Relaxed structures from a DFT study of gaseous RhH(PF3)2; name: hydridobis(trifluorophosphine)rhodium

They can include metastable forms and fragments. An ion may have rearranged or come apart. Learned potentials proposed many of the starting structures.

The neutral form of RhH(PF3)2 (6 F, 1 H, 2 P and 1 Rh atoms, singlet), relaxed in ωB97X-D3(BJ):
10
pbc="F F F"
Rh 0.602 -0.541 0.116
H 0.583 0.728 -0.718
F -1.385 -2.608 -1.467
P -0.621 -1.24 -1.547
F -1.842 -0.328 -1.885
F -0.067 -1.378 -3.006
F -0.413 2.025 1.669
P 0.701 0.933 1.719
F 1.92 1.899 1.9
F 0.522 0.51 3.219

The cation of RhH(PF3)2 (6 F, 1 H, 2 P and 1 Rh atoms, charge +1, doublet), relaxed in ωB97X-D3(BJ):
10
pbc="F F F"
Rh -0.116 -0.337 0.281
H 0.283 0.781 -0.655
F -1.321 -2.785 -1.625
P -0.73 -1.369 -1.685
F -1.79 -0.614 -2.497
F 0.406 -1.538 -2.701
F -0.067 2.486 1.897
P 0.646 1.129 1.885
F 2.118 1.532 1.739
F 0.571 0.714 3.362

The anion of RhH(PF3)2 (6 F, 1 H, 2 P and 1 Rh atoms, charge -1, doublet), relaxed in ωB97X-D3(BJ):
10
pbc="F F F"
Rh 0.955 -0.349 -0.151
H 1.116 0.957 -1.095
F -1.385 -2.534 -1.109
P -0.536 -1.195 -1.401
F -1.825 -0.277 -1.578
F -0.404 -1.51 -2.975
F -0.539 1.858 1.486
P 0.674 0.832 1.588
F 1.697 1.923 2.186
F 0.249 0.295 3.048
